Relaxed structures from a DFT study of the reaction N2H4 → NH2* + NH2* (dissociative adsorption) on bare Ir(111)

They can include metastable forms and reference structures, such as a clean host or a free molecule. Learned potentials proposed many of the starting structures, and made any amorphous part.

A slab (H4Ir64N2), relaxed in r2SCAN+rVV10 with the first 32 atoms held:
70
Lattice="10.8437 0 0 -5.4218 9.3909 0 0 0 22.5" pbc="T T F"
Ir 0 1.565 6
Ir 2.711 1.565 6
Ir 5.422 1.565 6
Ir 8.133 1.565 6
Ir -1.355 3.913 6
Ir 1.355 3.913 6
Ir 4.066 3.913 6
Ir 6.777 3.913 6
Ir -2.711 6.261 6
Ir 0 6.261 6
Ir 2.711 6.261 6
Ir 5.422 6.261 6
Ir -4.066 8.608 6
Ir -1.355 8.608 6
Ir 1.355 8.608 6
Ir 4.066 8.608 6
Ir 1.355 0.783 8.213
Ir 4.066 0.783 8.213
Ir 6.777 0.783 8.213
Ir 9.488 0.783 8.213
Ir 0 3.13 8.213
Ir 2.711 3.13 8.213
Ir 5.422 3.13 8.213
Ir 8.133 3.13 8.213
Ir -1.356 5.478 8.213
Ir 1.355 5.478 8.213
Ir 4.066 5.478 8.213
Ir 6.777 5.478 8.213
Ir -2.711 7.826 8.213
Ir 0 7.826 8.213
Ir 2.711 7.826 8.213
Ir 5.422 7.826 8.213
Ir 2.702 0.004 10.388
Ir 5.418 0.001 10.389
Ir 10.836 0.004 10.396
Ir 4.062 2.347 10.385
Ir 6.776 2.348 10.39
Ir -1.356 2.352 10.396
Ir 1.352 2.37 10.425
Ir -2.713 4.697 10.389
Ir 0.009 4.695 10.41
Ir 2.719 4.692 10.391
Ir 5.422 4.701 10.385
Ir -1.363 7.047 10.375
Ir 1.358 7.037 10.409
Ir 4.045 7.035 10.427
Ir 6.769 7.048 10.388
Ir 2.706 9.389 10.395
Ir -0.009 1.556 12.575
Ir 2.719 1.556 12.57
Ir 5.424 1.559 12.567
Ir 8.131 1.565 12.574
Ir -1.372 3.913 12.572
Ir 1.355 3.918 12.635
Ir 4.114 3.886 12.554
Ir 6.785 3.915 12.568
Ir -2.718 6.265 12.568
Ir -0.048 6.286 12.553
Ir 2.712 6.257 12.634
Ir 5.434 6.259 12.571
Ir -4.066 8.609 12.57
Ir -1.363 8.613 12.567
Ir 1.347 8.622 12.572
Ir 4.069 8.62 12.574
N 1.684 4.435 14.685
N 2.355 5.753 14.685
H 2.315 3.749 15.098
H 1.723 6.439 15.096
H 0.82 4.494 15.222
H 3.219 5.695 15.223

A slab (H4Ir64N2), relaxed in r2SCAN+rVV10 with the first 32 atoms held:
70
Lattice="10.8437 0 0 -5.4218 9.3909 0 0 0 22.5" pbc="T T F"
Ir 0 1.565 6
Ir 2.711 1.565 6
Ir 5.422 1.565 6
Ir 8.133 1.565 6
Ir -1.355 3.913 6
Ir 1.355 3.913 6
Ir 4.066 3.913 6
Ir 6.777 3.913 6
Ir -2.711 6.261 6
Ir 0 6.261 6
Ir 2.711 6.261 6
Ir 5.422 6.261 6
Ir -4.066 8.608 6
Ir -1.355 8.608 6
Ir 1.355 8.608 6
Ir 4.066 8.608 6
Ir 1.355 0.783 8.213
Ir 4.066 0.783 8.213
Ir 6.777 0.783 8.213
Ir 9.488 0.783 8.213
Ir 0 3.13 8.213
Ir 2.711 3.13 8.213
Ir 5.422 3.13 8.213
Ir 8.133 3.13 8.213
Ir -1.356 5.478 8.213
Ir 1.355 5.478 8.213
Ir 4.066 5.478 8.213
Ir 6.777 5.478 8.213
Ir -2.711 7.826 8.213
Ir 0 7.826 8.213
Ir 2.711 7.826 8.213
Ir 5.422 7.826 8.213
Ir -0.002 0.002 10.388
Ir 2.708 0.004 10.392
Ir 5.42 0.002 10.391
Ir 8.13 0.001 10.392
Ir 6.776 2.349 10.391
Ir -1.355 2.353 10.389
Ir 1.351 2.36 10.415
Ir 4.06 2.352 10.393
Ir -2.711 4.698 10.388
Ir 0.005 4.693 10.415
Ir 2.7 4.692 10.415
Ir 5.418 4.697 10.389
Ir -1.358 7.044 10.387
Ir 1.353 7.039 10.392
Ir 4.064 7.044 10.387
Ir 6.774 7.044 10.392
Ir -0.017 1.548 12.564
Ir 2.726 1.55 12.567
Ir 5.425 1.563 12.568
Ir 8.132 1.565 12.569
Ir -1.377 3.909 12.566
Ir 4.089 3.91 12.566
Ir 6.778 3.914 12.568
Ir -2.712 6.261 12.569
Ir -0.007 6.279 12.566
Ir 2.719 6.28 12.566
Ir 5.424 6.262 12.569
Ir -4.067 8.606 12.569
Ir -1.355 8.606 12.567
Ir 1.355 8.609 12.569
Ir 4.067 8.607 12.568
Ir 1.36 3.908 12.657
N 1.334 3.982 14.79
H 1.008 2.03 14.963
H 0.454 4.444 15.023
H 2.1 4.6 15.049
N 1.518 2.738 15.493
H 1.085 2.82 16.41

A slab (H4Ir64N2), relaxed in r2SCAN+rVV10 with the first 32 atoms held:
70
Lattice="10.8437 0 0 -5.4218 9.3909 0 0 0 22.5" pbc="T T F"
Ir 0 1.565 6
Ir 2.711 1.565 6
Ir 5.422 1.565 6
Ir 8.133 1.565 6
Ir -1.356 3.913 6
Ir 1.356 3.913 6
Ir 4.066 3.913 6
Ir 6.777 3.913 6
Ir -2.711 6.261 6
Ir 0 6.261 6
Ir 2.711 6.261 6
Ir 5.422 6.261 6
Ir -4.066 8.608 6
Ir -1.356 8.608 6
Ir 1.356 8.608 6
Ir 4.066 8.608 6
Ir 1.356 0.783 8.214
Ir 4.066 0.783 8.214
Ir 6.777 0.783 8.214
Ir 9.488 0.783 8.214
Ir 0 3.13 8.214
Ir 2.711 3.13 8.214
Ir 5.422 3.13 8.214
Ir 8.133 3.13 8.214
Ir -1.356 5.478 8.214
Ir 1.356 5.478 8.214
Ir 4.066 5.478 8.214
Ir 6.777 5.478 8.214
Ir -2.711 7.826 8.214
Ir 0 7.826 8.214
Ir 2.711 7.826 8.214
Ir 5.422 7.826 8.214
Ir 2.708 0.002 10.389
Ir 5.419 0.004 10.392
Ir 8.131 0.002 10.389
Ir -1.354 2.359 10.409
Ir 1.35 2.358 10.41
Ir 4.06 2.35 10.396
Ir 6.778 2.35 10.396
Ir -2.697 4.687 10.425
Ir -0.002 4.707 10.391
Ir 2.691 4.687 10.426
Ir 5.42 4.691 10.394
Ir -1.363 7.044 10.385
Ir 1.357 7.045 10.385
Ir 4.064 7.039 10.389
Ir 6.773 7.04 10.389
Ir 5.419 9.389 10.376
Ir 0 1.511 12.556
Ir 2.72 1.55 12.573
Ir 5.422 1.564 12.574
Ir 8.123 1.55 12.573
Ir -1.352 3.911 12.631
Ir 1.353 3.911 12.633
Ir 4.077 3.91 12.574
Ir 6.766 3.911 12.574
Ir -2.716 6.271 12.571
Ir -0.001 6.315 12.552
Ir 2.716 6.272 12.571
Ir 5.422 6.26 12.571
Ir -4.065 8.6 12.567
Ir -1.36 8.612 12.568
Ir 1.36 8.613 12.568
Ir 4.066 8.6 12.567
N -0.741 3.904 14.682
N 0.738 3.898 14.683
H 1.065 3.053 15.15
H -1.079 3.071 15.161
H -1.07 4.746 15.153
H 1.075 4.729 15.167

A slab (H4Ir64N2), relaxed in r2SCAN+rVV10 with the first 32 atoms held:
70
Lattice="10.8437 0 0 -5.4218 9.3909 0 0 0 22.5" pbc="T T F"
Ir 0 1.565 6
Ir 2.711 1.565 6
Ir 5.422 1.565 6
Ir 8.133 1.565 6
Ir -1.355 3.913 6
Ir 1.355 3.913 6
Ir 4.066 3.913 6
Ir 6.777 3.913 6
Ir -2.711 6.261 6
Ir 0 6.261 6
Ir 2.711 6.261 6
Ir 5.422 6.261 6
Ir -4.066 8.608 6
Ir -1.355 8.608 6
Ir 1.355 8.608 6
Ir 4.066 8.608 6
Ir 1.355 0.783 8.213
Ir 4.066 0.783 8.213
Ir 6.777 0.783 8.213
Ir 9.488 0.783 8.213
Ir 0 3.13 8.213
Ir 2.711 3.13 8.213
Ir 5.422 3.13 8.213
Ir 8.133 3.13 8.213
Ir -1.356 5.478 8.213
Ir 1.355 5.478 8.213
Ir 4.066 5.478 8.213
Ir 6.777 5.478 8.213
Ir -2.711 7.826 8.213
Ir 0 7.826 8.213
Ir 2.711 7.826 8.213
Ir 5.422 7.826 8.213
Ir 5.418 0.006 10.385
Ir 8.132 0.005 10.385
Ir 6.775 2.347 10.395
Ir -1.349 2.355 10.402
Ir 1.354 2.356 10.392
Ir 4.057 2.354 10.402
Ir -2.697 4.677 10.428
Ir 0.017 4.684 10.425
Ir 2.692 4.686 10.425
Ir 5.404 4.678 10.428
Ir -1.36 7.034 10.381
Ir 1.352 7.043 10.374
Ir 4.066 7.035 10.381
Ir 6.775 7.022 10.381
Ir -2.714 9.388 10.372
Ir 5.421 9.388 10.371
Ir 0.004 1.493 12.54
Ir 2.706 1.492 12.54
Ir 0.001 6.342 12.545
Ir 2.71 6.343 12.545
Ir 5.429 1.558 12.575
Ir 8.126 1.558 12.573
Ir -1.335 3.921 12.638
Ir 4.048 3.919 12.638
Ir 6.777 3.906 12.573
Ir -2.716 6.269 12.565
Ir 5.428 6.271 12.566
Ir -4.065 8.588 12.559
Ir -1.362 8.609 12.56
Ir 1.355 8.631 12.564
Ir 4.074 8.609 12.562
Ir 1.357 3.954 12.893
N -0.173 3.891 14.333
N 2.886 3.891 14.333
H -0.202 3.049 14.9
H 2.914 3.05 14.902
H -0.223 4.717 14.92
H 2.938 4.719 14.919

A slab (H4Ir64N2), relaxed in r2SCAN+rVV10 with the first 32 atoms held:
70
Lattice="10.8437 0 0 -5.4218 9.3909 0 0 0 22.5" pbc="T T F"
Ir 0 1.565 6
Ir 2.711 1.565 6
Ir 5.422 1.565 6
Ir 8.133 1.565 6
Ir -1.355 3.913 6
Ir 1.355 3.913 6
Ir 4.066 3.913 6
Ir 6.777 3.913 6
Ir -2.711 6.261 6
Ir 0 6.261 6
Ir 2.711 6.261 6
Ir 5.422 6.261 6
Ir -4.066 8.608 6
Ir -1.355 8.608 6
Ir 1.355 8.608 6
Ir 4.066 8.608 6
Ir 1.355 0.783 8.213
Ir 4.066 0.783 8.213
Ir 6.777 0.783 8.213
Ir 9.488 0.783 8.213
Ir 0 3.13 8.213
Ir 2.711 3.13 8.213
Ir 5.422 3.13 8.213
Ir 8.133 3.13 8.213
Ir -1.356 5.478 8.213
Ir 1.355 5.478 8.213
Ir 4.066 5.478 8.213
Ir 6.777 5.478 8.213
Ir -2.711 7.826 8.213
Ir 0 7.826 8.213
Ir 2.711 7.826 8.213
Ir 5.422 7.826 8.213
Ir 0.007 0.005 10.381
Ir 2.717 0.024 10.428
Ir 5.421 0.002 10.395
Ir 6.771 2.348 10.385
Ir -1.357 2.35 10.374
Ir 1.355 2.369 10.425
Ir 4.056 2.352 10.402
Ir -2.706 4.704 10.381
Ir 0.018 4.686 10.425
Ir 2.704 4.693 10.392
Ir 5.423 4.7 10.372
Ir -1.333 7.039 10.428
Ir 1.352 7.034 10.402
Ir 4.069 7.046 10.372
Ir -4.05 7.056 10.381
Ir 2.706 9.388 10.385
Ir -0.072 1.525 12.545
Ir -1.426 3.871 12.545
Ir 4.127 3.954 12.54
Ir 2.776 6.293 12.54
Ir 2.697 1.578 12.639
Ir 5.431 1.562 12.574
Ir 8.113 1.554 12.564
Ir 6.774 3.918 12.561
Ir 0.003 6.238 12.636
Ir -2.721 6.261 12.565
Ir 5.441 6.27 12.559
Ir -4.072 8.598 12.566
Ir -1.35 8.612 12.573
Ir 1.359 8.617 12.573
Ir 4.069 8.601 12.562
Ir 1.321 3.892 12.893
N 2.14 2.599 14.334
N 0.61 5.249 14.333
H 1.449 2.14 14.919
H 2.882 2.995 14.902
H -0.132 4.88 14.92
H 1.324 5.695 14.9

A slab (H4Ir64N2), relaxed in r2SCAN+rVV10 with the first 32 atoms held:
70
Lattice="10.8437 0 0 -5.4218 9.3909 0 0 0 22.5" pbc="T T F"
Ir 0 1.565 6
Ir 2.711 1.565 6
Ir 5.422 1.565 6
Ir 8.133 1.565 6
Ir -1.356 3.913 6
Ir 1.356 3.913 6
Ir 4.066 3.913 6
Ir 6.777 3.913 6
Ir -2.711 6.261 6
Ir 0 6.261 6
Ir 2.711 6.261 6
Ir 5.422 6.261 6
Ir -4.066 8.608 6
Ir -1.356 8.608 6
Ir 1.356 8.608 6
Ir 4.066 8.608 6
Ir 1.356 0.783 8.214
Ir 4.066 0.783 8.214
Ir 6.777 0.783 8.214
Ir 9.488 0.783 8.214
Ir 0 3.13 8.214
Ir 2.711 3.13 8.214
Ir 5.422 3.13 8.214
Ir 8.133 3.13 8.214
Ir -1.356 5.478 8.214
Ir 1.356 5.478 8.214
Ir 4.066 5.478 8.214
Ir 6.777 5.478 8.214
Ir -2.711 7.826 8.214
Ir 0 7.826 8.214
Ir 2.711 7.826 8.214
Ir 5.422 7.826 8.214
Ir 0.007 0.005 10.382
Ir 2.717 0.024 10.428
Ir 5.422 0.002 10.396
Ir 6.771 2.348 10.385
Ir -1.357 2.35 10.375
Ir 1.354 2.369 10.425
Ir 4.056 2.352 10.403
Ir -2.706 4.704 10.382
Ir 0.018 4.686 10.425
Ir 2.704 4.693 10.392
Ir 5.424 4.7 10.372
Ir -1.332 7.039 10.428
Ir 1.352 7.034 10.402
Ir 4.069 7.046 10.372
Ir -4.05 7.056 10.381
Ir 2.706 9.389 10.385
Ir -0.072 1.525 12.546
Ir -1.426 3.871 12.546
Ir 4.127 3.954 12.54
Ir 2.776 6.292 12.54
Ir 2.696 1.579 12.639
Ir 5.431 1.562 12.575
Ir 8.112 1.554 12.564
Ir 6.773 3.918 12.561
Ir 0.003 6.238 12.636
Ir -2.721 6.261 12.565
Ir 5.44 6.27 12.56
Ir -4.072 8.598 12.566
Ir -1.35 8.612 12.574
Ir 1.359 8.617 12.573
Ir 4.069 8.601 12.562
Ir 1.321 3.892 12.893
N 2.139 2.6 14.334
N 0.61 5.248 14.333
H 1.448 2.141 14.919
H 2.881 2.995 14.902
H -0.132 4.878 14.919
H 1.323 5.694 14.9
